Relaxed point defects in TiSi2 (P6222)

Each is one defect in a periodic cell, named by the atoms that it adds and removes. Nearby atoms may have rearranged, and its site needn't be the most stable one. Unless it was free, the lattice is the bulk crystal's, which may come from another functional.

Mn in place of one Si atom (MnSi47Ti24, net moment 3.5 μB), relaxed in r2SCAN:
72
Lattice="4.7079 8.1544 0 4.7079 -8.1544 0 0 0 -13.1103" pbc="T T T"
Si 7.063 -2.789 -13.105
Ti 7.028 -0.035 -13.099
Si 7.122 2.702 -13.108
Si 1.124 -0.624 -10.956
Si 3.509 -4.757 -10.928
Si 5.925 -3.416 -10.917
Ti 3.521 -2.04 -10.93
Ti 8.228 -2.039 -10.922
Si 5.838 -0.658 -10.91
Si 3.573 0.658 -10.924
Si 8.235 0.677 -10.891
Ti 5.869 2.047 -10.918
Ti 1.193 2.055 -10.867
Si 3.481 3.42 -10.931
Si 5.918 4.731 -10.926
Ti 1.17 -2.026 -8.756
Ti 3.525 -6.107 -8.725
Si 5.917 -4.72 -8.722
Si 3.488 -3.414 -8.742
Ti 5.879 -2.032 -8.732
Si 3.56 -0.656 -8.744
Si 8.271 -0.651 -8.741
Si 1.134 0.662 -8.726
Si 5.842 0.664 -8.735
Ti 3.525 2.041 -8.742
Si 5.916 3.429 -8.739
Si 3.491 4.744 -8.735
Si 4.708 -6.831 -6.555
Ti 4.708 -4.059 -6.555
Si 2.35 -2.746 -6.562
Si 4.708 -1.303 -6.555
Ti 2.353 0.01 -6.553
Ti 7.063 0.01 -6.557
Si 4.708 1.326 -6.555
Si 2.358 2.773 -6.555
Si 7.057 2.773 -6.555
Ti 4.708 4.092 -6.555
Si 4.708 6.844 -6.555
Si 7.066 -2.746 -6.549
Si 3.499 -4.72 -4.388
Si 5.928 -3.414 -4.368
Ti 3.537 -2.032 -4.379
Si 1.144 -0.651 -4.37
Si 5.856 -0.656 -4.366
Si 3.574 0.664 -4.375
Si 8.282 0.662 -4.385
Ti 1.183 2.048 -4.385
Ti 5.891 2.041 -4.369
Si 3.5 3.429 -4.371
Si 5.925 4.744 -4.375
Ti 3.538 6.128 -4.354
Si 5.907 -4.757 -2.182
Si 3.491 -3.416 -2.194
Ti 1.188 -2.039 -2.188
Ti 5.895 -2.04 -2.181
Si 3.578 -0.658 -2.201
Si 8.292 -0.624 -2.154
Si 1.181 0.677 -2.22
Si 5.843 0.658 -2.186
Ti 3.547 2.047 -2.193
Ti 8.223 2.055 -2.244
Si 5.935 3.42 -2.179
Si 3.498 4.731 -2.185
Mn 4.708 -6.933 0
Ti 4.708 -4.06 0
Si 2.353 -2.789 -0.006
Si 4.708 -1.317 0
Ti 2.388 -0.035 -0.011
Si 4.708 1.315 0
Si 2.294 2.702 -0.003
Ti 4.708 4.043 0
Si 4.708 6.76 0

Al in place of one Ti atom (AlSi48Ti23), relaxed in r2SCAN:
72
Lattice="4.7079 8.1544 0 4.7079 -8.1544 0 0 0 -13.1103" pbc="T T T"
Si 4.632 -6.775 -13.093
Si 4.784 -1.38 -13.093
Ti 4.708 4.077 -13.105
Si 3.498 -4.734 -10.917
Si 5.917 -3.42 -10.917
Ti 3.532 -2.032 -10.932
Si 5.851 -0.655 -10.924
Si 1.092 -0.647 -10.855
Si 3.616 0.647 -10.855
Si 8.273 0.655 -10.924
Ti 1.175 2.032 -10.932
Ti 5.866 2.037 -10.924
Si 3.496 3.405 -10.917
Si 5.92 4.75 -10.917
Ti 3.549 6.118 -10.924
Ti 3.531 -6.117 -8.747
Si 5.924 -4.738 -8.743
Si 3.492 -3.416 -8.743
Ti 5.885 -2.037 -8.747
Si 3.566 -0.673 -8.719
Si 8.277 -0.66 -8.739
Si 1.142 0.673 -8.719
Si 5.847 0.66 -8.739
Ti 3.532 2.043 -8.722
Si 5.926 3.415 -8.733
Si 3.49 4.74 -8.733
Ti 5.884 6.112 -8.722
Si 4.7 -6.836 -6.555
Ti 4.708 -4.077 -6.556
Si 2.354 -2.768 -6.555
Si 7.062 -2.76 -6.555
Si 4.716 -1.319 -6.555
Ti 2.354 0 -6.555
Ti 7.062 0 -6.555
Si 4.716 1.319 -6.555
Si 2.354 2.768 -6.555
Si 7.062 2.76 -6.555
Ti 4.708 4.077 -6.554
Si 4.7 6.836 -6.555
Ti 5.884 -6.112 -4.388
Si 3.49 -4.74 -4.377
Si 5.926 -3.415 -4.377
Ti 3.532 -2.043 -4.388
Si 1.142 -0.673 -4.391
Si 5.847 -0.66 -4.371
Si 3.566 0.673 -4.391
Si 8.277 0.66 -4.371
Ti 5.885 2.037 -4.364
Si 3.492 3.416 -4.367
Si 5.924 4.738 -4.367
Ti 3.531 6.117 -4.364
Si 3.616 -0.647 -2.256
Si 1.092 0.647 -2.256
Ti 3.549 -6.118 -2.187
Si 5.92 -4.75 -2.193
Si 3.496 -3.405 -2.193
Ti 1.175 -2.032 -2.178
Ti 5.866 -2.037 -2.187
Si 8.273 -0.655 -2.186
Si 5.851 0.655 -2.186
Ti 3.532 2.032 -2.178
Si 5.917 3.42 -2.193
Si 3.498 4.734 -2.193
Ti 4.708 -4.077 -0.006
Si 2.354 -2.868 0
Si 7.062 -2.756 0
Al 2.354 0 0
Ti 7.062 0 0
Si 4.784 1.38 -0.017
Si 7.062 2.756 0
Si 2.354 2.868 0
Si 4.632 6.775 -0.017

Al in place of one Si atom (AlSi47Ti24), relaxed in r2SCAN:
72
Lattice="4.7079 8.1544 0 4.7079 -8.1544 0 0 0 -13.1103" pbc="T T T"
Si 7.068 -2.767 -13.105
Ti 7.031 -0.02 -13.105
Si 2.326 2.743 -13.096
Si 3.519 -4.764 -10.943
Si 5.93 -3.416 -10.916
Ti 3.53 -2.043 -10.93
Si 5.851 -0.66 -10.915
Si 1.128 -0.635 -10.948
Si 3.577 0.656 -10.923
Si 8.263 0.656 -10.904
Ti 1.207 2.047 -10.868
Ti 5.886 2.042 -10.925
Si 3.495 3.421 -10.925
Si 5.925 4.732 -10.927
Ti 3.535 6.112 -10.92
Ti 3.53 -6.113 -8.732
Si 5.921 -4.728 -8.725
Si 3.494 -3.422 -8.745
Ti 1.178 -2.036 -8.748
Ti 5.886 -2.036 -8.731
Si 3.566 -0.661 -8.741
Si 8.278 -0.656 -8.74
Si 1.139 0.652 -8.728
Si 5.847 0.661 -8.74
Ti 3.528 2.037 -8.74
Si 5.922 3.422 -8.744
Si 3.498 4.74 -8.735
Si 4.708 -6.837 -6.555
Ti 4.708 -4.072 -6.555
Si 2.352 -2.758 -6.562
Si 4.708 -1.314 -6.555
Ti 2.355 0 -6.551
Ti 7.061 0 -6.559
Si 4.708 1.316 -6.555
Si 2.356 2.761 -6.553
Si 7.059 2.761 -6.557
Ti 4.708 4.077 -6.555
Si 4.708 6.833 -6.555
Si 7.064 -2.758 -6.548
Ti 5.885 -6.113 -4.378
Si 3.495 -4.728 -4.385
Si 5.922 -3.422 -4.365
Ti 3.53 -2.036 -4.379
Ti 8.238 -2.036 -4.362
Si 1.138 -0.656 -4.371
Si 5.85 -0.661 -4.369
Si 3.569 0.661 -4.37
Si 8.277 0.652 -4.383
Ti 5.888 2.037 -4.37
Si 3.494 3.422 -4.366
Si 5.918 4.74 -4.375
Si 5.897 -4.764 -2.167
Si 3.486 -3.416 -2.195
Ti 5.886 -2.043 -2.18
Si 3.565 -0.66 -2.195
Si 8.288 -0.635 -2.162
Si 1.153 0.656 -2.206
Si 5.839 0.656 -2.187
Ti 3.53 2.042 -2.185
Ti 8.209 2.047 -2.243
Si 5.921 3.421 -2.186
Si 3.491 4.732 -2.183
Ti 5.881 6.112 -2.191
Al 4.708 -6.82 0
Ti 4.708 -4.019 0
Si 2.348 -2.767 -0.005
Si 4.708 -1.3 0
Ti 2.385 -0.02 -0.006
Si 4.708 1.319 0
Si 7.09 2.743 -0.014
Ti 4.708 4.07 0
Si 4.708 6.815 0

As in place of one Ti atom (AsSi48Ti23), relaxed in r2SCAN:
72
Lattice="4.7079 8.1544 0 4.7079 -8.1544 0 0 0 -13.1103" pbc="T T T"
Si 4.554 -6.71 -13.073
Si 4.841 -1.448 -13.102
As 2.327 0.113 -12.62
Si 3.498 -4.72 -10.907
Si 5.919 -3.413 -10.91
Ti 3.526 -2.02 -10.938
Ti 8.239 -2.029 -10.928
Si 5.86 -0.656 -10.933
Si 8.257 0.67 -10.919
Ti 1.181 2.047 -10.921
Ti 5.892 2.048 -10.925
Si 3.507 3.424 -10.902
Si 5.922 4.756 -10.917
Si 0.971 -0.651 -10.74
Si 3.744 0.675 -10.735
Ti 5.89 -2.028 -8.75
Ti 3.532 -6.11 -8.746
Si 5.924 -4.724 -8.738
Si 3.501 -3.411 -8.744
Ti 1.185 -2.049 -8.707
Si 3.554 -0.688 -8.703
Si 8.275 -0.657 -8.733
Si 1.162 0.704 -8.701
Si 5.855 0.671 -8.733
Ti 3.533 2.066 -8.702
Si 5.935 3.421 -8.735
Si 3.49 4.751 -8.734
Si 4.696 -6.839 -6.557
Ti 4.71 -4.075 -6.557
Si 2.36 -2.772 -6.555
Si 7.064 -2.757 -6.559
Si 4.725 -1.313 -6.558
Ti 2.358 0.001 -6.562
Ti 7.064 0.001 -6.564
Si 4.719 1.313 -6.559
Si 7.063 2.76 -6.56
Ti 4.71 4.078 -6.566
Si 4.7 6.843 -6.561
Si 2.351 2.774 -6.55
Si 3.495 -4.753 -4.385
Si 5.934 -3.418 -4.385
Ti 3.544 -2.05 -4.403
Si 1.15 -0.681 -4.416
Si 5.855 -0.667 -4.388
Si 3.574 0.659 -4.405
Si 8.279 0.653 -4.387
Ti 1.18 2.033 -4.399
Ti 5.888 2.027 -4.374
Si 3.498 3.41 -4.385
Si 5.931 4.727 -4.392
Ti 3.54 6.112 -4.373
Si 3.537 -0.631 -2.271
Si 1.17 0.584 -2.288
Ti 3.575 -6.14 -2.205
Si 5.923 -4.765 -2.213
Si 3.506 -3.41 -2.215
Ti 5.854 -2.034 -2.21
Si 8.293 -0.647 -2.213
Si 5.835 0.629 -2.214
Ti 3.552 2.05 -2.208
Si 5.936 3.406 -2.215
Si 3.49 4.732 -2.213
Ti 5.869 6.081 -2.226
Si 4.893 1.455 -0.072
Si 4.557 6.695 -0.076
Ti 4.716 -4.089 -0.01
Si 2.364 -2.918 -0.04
Si 7.052 -2.749 -0.016
Ti 7.068 -0.003 -0.018
Si 7.079 2.772 -0.019
Si 2.362 2.954 -0.011
Ti 4.713 4.072 -0.002

As in place of one Si atom (AsSi47Ti24), relaxed in r2SCAN:
72
Lattice="4.7079 8.1544 0 4.7079 -8.1544 0 0 0 -13.1103" pbc="T T T"
Si 7.059 -2.753 -13.108
Ti 7.078 0.005 -13.104
Si 4.711 1.313 -13.109
Si 2.416 2.806 -13.106
Si 4.711 6.766 -13.109
Ti 5.878 -6.114 -10.936
Si 3.478 -4.713 -10.911
Si 5.92 -3.419 -10.925
Ti 3.534 -2.033 -10.923
Ti 8.235 -2.032 -10.922
Si 1.146 -0.668 -10.912
Si 5.835 -0.658 -10.927
Si 8.236 0.631 -10.862
Si 3.565 0.661 -10.926
Ti 5.885 2.038 -10.922
Si 3.506 3.426 -10.913
Si 5.925 4.741 -10.921
Ti 3.535 -6.11 -8.735
Si 5.926 -4.733 -8.74
Si 3.499 -3.411 -8.736
Ti 1.179 -2.036 -8.735
Ti 5.887 -2.037 -8.74
Si 3.571 -0.655 -8.738
Si 8.277 -0.667 -8.721
Si 1.145 0.663 -8.74
Si 5.851 0.659 -8.734
Ti 3.536 2.042 -8.739
Si 5.926 3.421 -8.734
Si 3.494 4.739 -8.736
Si 4.711 -6.836 -6.554
Ti 4.711 -4.076 -6.554
Si 2.359 -2.76 -6.554
Si 7.063 -2.76 -6.554
Si 4.711 -1.313 -6.554
Ti 2.358 0.003 -6.558
Si 4.711 1.322 -6.554
Si 2.358 2.765 -6.556
Si 7.065 2.765 -6.551
Ti 4.711 4.082 -6.554
Si 4.711 6.841 -6.554
Ti 7.064 0.003 -6.55
Si 3.496 -4.733 -4.368
Si 5.924 -3.411 -4.372
Ti 3.536 -2.037 -4.368
Si 1.146 -0.668 -4.387
Si 5.852 -0.656 -4.369
Si 3.572 0.659 -4.374
Si 8.278 0.663 -4.367
Ti 1.18 2.044 -4.373
Ti 5.887 2.042 -4.368
Si 3.497 3.421 -4.373
Si 5.929 4.739 -4.372
Ti 3.536 6.118 -4.373
Ti 3.545 -6.114 -2.172
Si 5.944 -4.713 -2.197
Si 3.502 -3.419 -2.182
Ti 1.187 -2.032 -2.185
Ti 5.889 -2.033 -2.185
Si 3.587 -0.658 -2.18
Si 8.277 -0.668 -2.196
Si 1.187 0.63 -2.246
Si 5.858 0.661 -2.181
Ti 3.538 2.038 -2.186
Si 5.917 3.426 -2.195
Si 3.497 4.741 -2.186
As 4.712 -6.829 0.001
Ti 4.711 -4.094 0.001
Si 2.364 -2.753 0.001
Si 4.712 -1.323 0.001
Ti 2.345 0.005 -0.004
Si 7.007 2.806 -0.002
Ti 4.711 4.077 0.001

P in place of one Ti atom (PSi48Ti23), relaxed in r2SCAN:
72
Lattice="4.7079 8.1544 0 4.7079 -8.1544 0 0 0 -13.1103" pbc="T T T"
Si 4.581 -6.751 -13.081
P 2.264 0.224 -12.401
Ti 3.502 -1.99 -10.963
Si 3.492 -4.708 -10.916
Si 5.909 -3.401 -10.921
Ti 8.235 -2.02 -10.938
Si 5.847 -0.659 -10.949
Si 8.247 0.682 -10.916
Ti 1.184 2.05 -10.919
Ti 5.887 2.054 -10.937
Si 3.505 3.442 -10.901
Si 5.926 4.76 -10.932
Si 0.969 -0.653 -10.756
Si 3.742 0.696 -10.753
Si 3.498 -3.399 -8.754
Ti 5.886 -2.022 -8.755
Ti 3.53 -6.101 -8.746
Si 5.925 -4.714 -8.737
Ti 1.184 -2.042 -8.714
Si 3.553 -0.672 -8.71
Si 8.269 -0.653 -8.735
Si 1.157 0.704 -8.704
Si 5.853 0.676 -8.736
Ti 3.532 2.074 -8.705
Si 5.934 3.429 -8.744
Si 3.489 4.759 -8.74
Si 4.694 -6.835 -6.557
Ti 4.706 -4.073 -6.563
Si 2.359 -2.766 -6.555
Si 7.062 -2.756 -6.564
Si 4.721 -1.314 -6.561
Ti 2.355 0.003 -6.558
Ti 7.062 0.002 -6.565
Si 4.712 1.314 -6.557
Si 7.06 2.763 -6.564
Ti 4.708 4.08 -6.571
Si 4.703 6.845 -6.561
Si 2.349 2.772 -6.547
Si 3.499 -4.76 -4.387
Si 5.935 -3.427 -4.391
Ti 3.547 -2.051 -4.392
Si 1.149 -0.677 -4.401
Si 5.855 -0.673 -4.391
Si 3.582 0.638 -4.389
Si 8.284 0.645 -4.387
Ti 1.184 2.02 -4.39
Ti 5.891 2.02 -4.378
Si 3.505 3.402 -4.388
Si 5.935 4.719 -4.396
Ti 3.543 6.103 -4.377
Ti 3.589 -6.149 -2.205
Si 5.933 -4.77 -2.221
Si 3.516 -3.427 -2.216
Ti 5.865 -2.046 -2.22
Si 8.295 -0.66 -2.219
Si 3.51 -0.648 -2.197
Si 1.211 0.567 -2.232
Si 5.844 0.62 -2.224
Ti 3.561 2.045 -2.21
Si 5.946 3.393 -2.215
Si 3.493 4.725 -2.212
Ti 5.873 6.066 -2.234
Si 2.38 -2.888 -0.068
Si 4.881 1.421 -0.079
Si 4.59 6.702 -0.087
Ti 4.728 -4.119 -0.016
Si 7.05 -2.749 -0.02
Si 4.793 -1.442 -0.031
Ti 7.074 -0.014 -0.025
Si 7.087 2.765 -0.028
Si 2.37 2.937 -0.018
Ti 4.716 4.055 -0.008

P in place of one Si atom (PSi47Ti24), relaxed in r2SCAN:
72
Lattice="4.7079 8.1544 0 4.7079 -8.1544 0 0 0 -13.1103" pbc="T T T"
Si 2.362 -2.754 -13.107
Si 7.012 2.794 -13.103
Ti 5.857 -6.124 -10.977
Si 3.472 -4.714 -10.911
Si 5.914 -3.423 -10.932
Ti 3.531 -2.034 -10.923
Ti 8.231 -2.034 -10.928
Si 1.143 -0.673 -10.911
Si 5.837 -0.657 -10.934
Si 8.258 0.646 -10.901
Si 3.56 0.659 -10.929
Ti 5.881 2.035 -10.922
Si 3.497 3.42 -10.92
Si 5.921 4.739 -10.923
Si 5.922 -4.741 -8.752
Ti 3.53 -6.115 -8.74
Si 3.494 -3.415 -8.737
Ti 5.883 -2.041 -8.746
Si 3.568 -0.656 -8.74
Si 8.272 -0.663 -8.733
Si 1.142 0.666 -8.75
Si 5.848 0.656 -8.736
Ti 3.534 2.04 -8.742
Si 5.922 3.418 -8.735
Si 3.49 4.734 -8.741
Ti 5.883 6.117 -8.736
Si 4.708 -6.84 -6.555
Ti 4.708 -4.079 -6.555
Si 2.356 -2.761 -6.552
Si 7.06 -2.761 -6.559
Si 4.708 -1.316 -6.555
Ti 2.354 0.002 -6.56
Ti 7.062 0.002 -6.55
Si 4.708 1.319 -6.555
Si 2.354 2.763 -6.559
Si 7.062 2.763 -6.551
Ti 4.708 4.08 -6.555
Si 4.708 6.841 -6.555
Si 3.494 -4.741 -4.358
Si 5.922 -3.415 -4.374
Ti 3.533 -2.041 -4.364
Si 1.143 -0.663 -4.378
Si 5.848 -0.656 -4.37
Si 3.568 0.656 -4.374
Si 8.274 0.666 -4.361
Ti 1.178 2.039 -4.37
Ti 5.882 2.04 -4.369
Si 3.494 3.418 -4.376
Si 5.926 4.734 -4.369
Ti 3.533 6.117 -4.374
Si 5.944 -4.714 -2.2
Si 3.502 -3.423 -2.178
Ti 1.185 -2.034 -2.182
Ti 5.884 -2.034 -2.188
Si 3.579 -0.657 -2.177
Si 8.272 -0.673 -2.199
Si 1.158 0.646 -2.21
Si 5.856 0.659 -2.182
Ti 3.535 2.035 -2.188
Si 5.919 3.42 -2.19
Si 3.495 4.739 -2.187
Ti 3.558 -6.124 -2.133
P 4.708 -6.854 0
Ti 4.708 -4.13 0
Si 7.054 -2.754 -0.003
Si 4.708 -1.329 0
Ti 2.322 0.018 0
Ti 7.094 0.018 0
Si 4.708 1.31 0
Si 2.404 2.794 -0.007
Ti 4.708 4.078 0
Si 4.708 6.801 0
